Relaxed surfaces of MgBeAg5Al5Te12 (P1)

Miller indices refer to the conventional cell with roughly a = 7.4 Å, b = 7.4 Å, c = 14.0 Å, alpha = 79.1°, beta = 100.9°, gamma = 73.2°. A slab's termination, or an adsorbate's site, needn't be the most stable one. Unless it was free, the lattice is the bulk crystal's, which may come from another functional.

A (001) slab (5 Ag, 5 Al, 1 Be, 1 Mg and 12 Te atoms), relaxed in r2SCAN with the first 8 atoms held:
24
Lattice="7.5 0 0 2.1462 7.1891 0 0 0 25.9428" pbc="T T F"
Te 7.338 2.797 11.835
Ag 7.496 0.012 11.87
Al 4.852 3.63 11.9
Te 4.772 6.253 11.983
Te 3.684 2.629 14.087
Ag 8.514 3.575 14.243
Te 8.419 6.373 14.25
Al 5.927 7.162 14.15
Te 4.648 6.406 6.815
Te 7.59 2.698 7.468
Ag 5.179 4.046 8.05
Al 0.56 0.2 8.067
Ag 5.507 7.049 9.349
Te 8.368 6.305 9.544
Al 8.59 3.677 9.673
Te 3.547 2.725 9.818
Te 4.61 6.333 16.26
Al 9.581 7.173 16.506
Te 7.428 2.629 16.615
Mg 4.755 3.505 16.625
Be 1.489 3.774 18.048
Ag 4.172 0.401 18.119
Te 8.6 6.092 18.619
Te 3.465 2.901 18.927

A (001) slab (5 Ag, 5 Al, 1 Be, 1 Mg and 12 Te atoms), relaxed in r2SCAN with the first 8 atoms held:
24
Lattice="7.5 0 0 2.1462 7.1891 0 0 0 25.7865" pbc="T T F"
Te 4.635 6.386 11.688
Al 9.577 7.167 11.848
Mg 4.869 3.567 11.853
Te 7.49 2.614 12.002
Te 8.495 6.055 13.922
Be 8.561 3.608 14.026
Ag 3.854 0.065 14.051
Te 3.431 2.826 14.108
Te 7.405 2.826 6.727
Te 4.922 6.277 7.318
Ag 0.359 0.432 7.921
Al 5.448 3.798 7.958
Te 3.591 2.688 9.449
Ag 8.063 3.357 9.363
Al 3.797 0.021 9.534
Te 8.389 6.275 9.667
Te 7.34 2.746 15.932
Al 4.904 3.673 16.19
Te 4.619 6.303 16.31
Ag 9.237 7.131 16.479
Al 4.352 0.199 17.751
Ag 1.423 3.997 17.786
Te 3.861 2.689 18.367
Te 8.422 6.375 19.001

A (134) slab (25 Ag, 25 Al, 5 Be, 5 Mg and 60 Te atoms), relaxed in r2SCAN with the first 24 atoms held:
120
Lattice="18.5801 0 0 6.4804 17.8763 0 0 0 23.4625" pbc="T T F"
Te 7.302 12.628 11.565
Te 2.879 0.602 11.688
Te 5.107 6.594 11.716
Ag 10.946 16.173 11.723
Be 14.937 1.327 11.802
Te 17.31 1.904 11.768
Mg 10.848 2.913 11.819
Ag 6.807 4.325 11.795
Al 2.558 5.796 11.818
Al 17.037 7.286 11.796
Te 19.604 7.923 11.823
Ag 12.935 8.704 11.784
Te 11.504 11.129 11.791
Al 4.87 11.766 11.787
Al 19.212 13.283 11.769
Te 21.79 13.869 11.81
Ag 15.092 14.709 11.774
Te 13.615 17.084 11.813
Al 6.823 17.736 11.776
Te 13.576 3.42 11.886
Te 9.403 5.302 11.869
Te 15.637 9.508 11.897
Ag 8.817 10.33 11.89
Te 17.785 15.471 11.893
Te 17.213 2.304 6.869
Te 19.172 8.351 6.928
Te 13.248 3.501 7.095
Te 15.052 9.448 7.12
Te 17.462 15.473 7.148
Te 2.983 1.042 7.242
Te 5.057 6.971 7.223
Te 21.534 14.308 7.161
Te 9.318 5.208 7.44
Te 7.312 13.01 7.356
Te 11.487 11.005 7.54
Te 13.634 17.11 7.514
Ag 0.393 0.545 8.047
Al 15.057 1.845 8.009
Ag 6.599 4.918 8.043
Ag 2.429 6.609 8.019
Al 16.934 7.926 8
Ag 4.757 12.374 8.031
Al 10.91 3.326 8.099
Be 12.909 9.16 8.123
Al 19.246 13.853 8.105
Ag 10.891 16.813 8.144
Mg 8.775 10.918 8.151
Al 15.142 15.182 8.258
Ag 17.913 3.236 9.392
Ag 20.09 9.193 9.374
Ag 16.043 10.679 9.388
Al 3.374 2.107 9.51
Ag 13.813 4.918 9.53
Te 12.334 7.317 9.457
Al 5.528 8.051 9.462
Be 7.782 14.001 9.491
Mg 22.386 15.521 9.523
Ag 18.279 16.82 9.478
Te 10.152 1.339 9.585
Te 5.981 2.784 9.635
Te 16.496 5.929 9.6
Al 9.827 6.639 9.605
Te 18.646 11.873 9.621
Al 11.832 12.59 9.608
Te 14.46 13.119 9.565
Te 10.21 14.602 9.576
Te 14.37 0.058 9.741
Al 7.504 0.691 9.656
Te 1.988 4.37 9.683
Te 8.141 8.673 9.665
Te 4.132 10.279 9.719
Te 6.495 16.17 9.665
Te 20.943 17.807 13.784
Te 16.536 5.772 13.897
Mg 5.8 8.195 13.944
Te 18.751 11.717 13.879
Al 7.78 0.577 13.974
Te 10.327 1.198 13.996
Te 6.141 2.669 13.982
Te 2.018 4.395 13.983
Be 10.041 6.502 13.983
Te 12.366 7.086 13.96
Te 8.551 8.573 14.014
Te 4.286 10.501 14.026
Al 12.12 12.461 13.979
Te 14.652 13.088 13.986
Te 10.523 14.598 13.994
Te 6.476 16.298 13.97
Al 18.498 16.961 14.031
Ag 3.36 1.902 14.102
Al 13.983 4.999 14.085
Al 16.174 10.901 14.116
Ag 7.785 13.737 14.079
Ag 17.789 3.192 14.179
Ag 20.178 9.145 14.266
Ag 22.272 15.389 14.26
Al 7.007 4.707 15.24
Al 9.02 10.71 15.35
Al 11.265 16.57 15.409
Ag 13.385 9.127 15.451
Ag 15.587 15.146 15.51
Al 0.715 0.313 15.564
Ag 15.424 1.848 15.562
Ag 11.242 3.285 15.57
Al 2.754 6.288 15.55
Ag 17.517 7.77 15.57
Be 5.077 12.148 15.586
Mg 19.789 13.719 15.582
Te 9.353 5.262 15.98
Te 11.45 11.109 16.105
Te 13.681 17.091 16.137
Te 5.314 6.473 16.164
Te 18.108 15.78 16.287
Te 13.743 3.859 16.358
Te 15.847 9.808 16.371
Te 7.318 12.283 16.408
Te 3.174 0.393 16.468
Te 22.315 13.809 16.532
Te 17.937 2.06 16.701
Te 20.008 8.001 16.77

A (012) slab (10 Ag, 10 Al, 2 Be, 2 Mg and 24 Te atoms), relaxed in r2SCAN with the first 18 atoms held:
48
Lattice="7.5 0 0 -0.5418 17.2304 0 0 0 24.8985" pbc="T T F"
Te 6.834 5.186 10.726
Te 4.094 10.792 10.809
Te 1.442 16.546 10.812
Al 4.357 5.545 11.444
Al 1.535 11.156 11.519
Al 6.456 17.016 11.503
Te 0.453 8.842 11.948
Te 3.164 3.263 12.045
Te 5.288 14.683 12.089
Ag 0.532 3.83 12.81
Ag 2.619 15.153 12.925
Ag 5.458 9.492 12.965
Te 6.918 1.361 13.601
Te 4.2 7.066 13.595
Te 1.595 12.684 13.673
Ag 4.289 2.043 14.271
Ag 1.577 7.819 14.285
Mg 6.474 13.396 14.323
Te 2.225 2.048 7.657
Te 4.355 13.538 7.652
Te 7.048 7.799 7.796
Ag 2.729 4.539 8.272
Ag 0.074 10.298 8.274
Ag 4.806 16.024 8.323
Ag 2.298 14.652 9.047
Ag 0.187 3.204 9.062
Mg 4.942 8.657 9.233
Te 5.777 1.071 9.555
Te 2.912 6.805 9.598
Te 0.416 12.559 9.559
Al 3.189 1.572 10.014
Be 0.457 7.297 10.025
Al 5.334 13.014 9.987
Te 0.302 5.456 15.061
Te 4.995 11.202 15.114
Te 2.425 16.95 15.058
Al 0.428 0.2 15.737
Al 5.255 5.95 15.746
Be 2.53 11.655 15.746
Al 6.526 9.488 16.31
Al 1.605 3.714 16.405
Al 3.617 15.122 16.402
Te 1.554 9.559 16.484
Te 6.227 15.173 16.511
Te 4.162 3.698 16.574
Te 2.44 13.259 17.547
Te 5.263 7.71 17.622
Te 0.394 1.886 17.689
